Relaxed crystal structures

SrNbO3 (Pnma), relaxed in r2SCAN:
{"group": "Pnma", "cell": {"a": 5.686, "b": 8.083, "c": 5.693}, "sites": [["Sr", "4c", 0.0114, 0.25, 0.4999], ["Nb", "4a", 0, 0, 0], ["O", "4c", 0.4967, 0.25, 0.5303], ["O", "8d", 0.2237, 0.5152, 0.7238]]}

AgWO3 (Pm-3m), relaxed in r2SCAN:
{"group": "Pm-3m", "cell": {"a": 3.896}, "sites": [["Ag", "1a", 0, 0, 0], ["W", "1b", 0.5, 0.5, 0.5], ["O", "3c", 0, 0.5, 0.5]]}

BaNbO3 (P63/mmc), relaxed in r2SCAN:
{"group": "P6_3/mmc", "cell": {"a": 5.906, "c": 14.078}, "sites": [["Ba", "2b", 0, 0, 0.25], ["Ba", "4f", "1/3", "2/3", 0.0972], ["Nb", "2a", 0, 0, 0], ["Nb", "4f", "1/3", "2/3", 0.8408], ["O", "6h", 0.5057, 0.0114, 0.25], ["O", "12k", 0.8356, 0.6712, 0.0814]]}

BaNbO3 (P23), relaxed in r2SCAN:
{"group": "P23", "cell": {"a": 9.712}, "sites": [["Ba", "4e", 0.1521, 0.1521, 0.1521], ["Ba", "4e", 0.3483, 0.3483, 0.3483], ["Ba", "4e", 0.7439, 0.7439, 0.7439], ["Nb", "6g", 0.3624, 0, 0.5], ["Nb", "6h", 0.1428, 0.5, 0], ["O", "6f", 0.3388, 0, 0], ["O", "6i", 0.1669, 0.5, 0.5], ["O", "12j", 0.001, 0.2956, 0.3497], ["O", "12j", 0.15, 0.496, 0.2034]]}
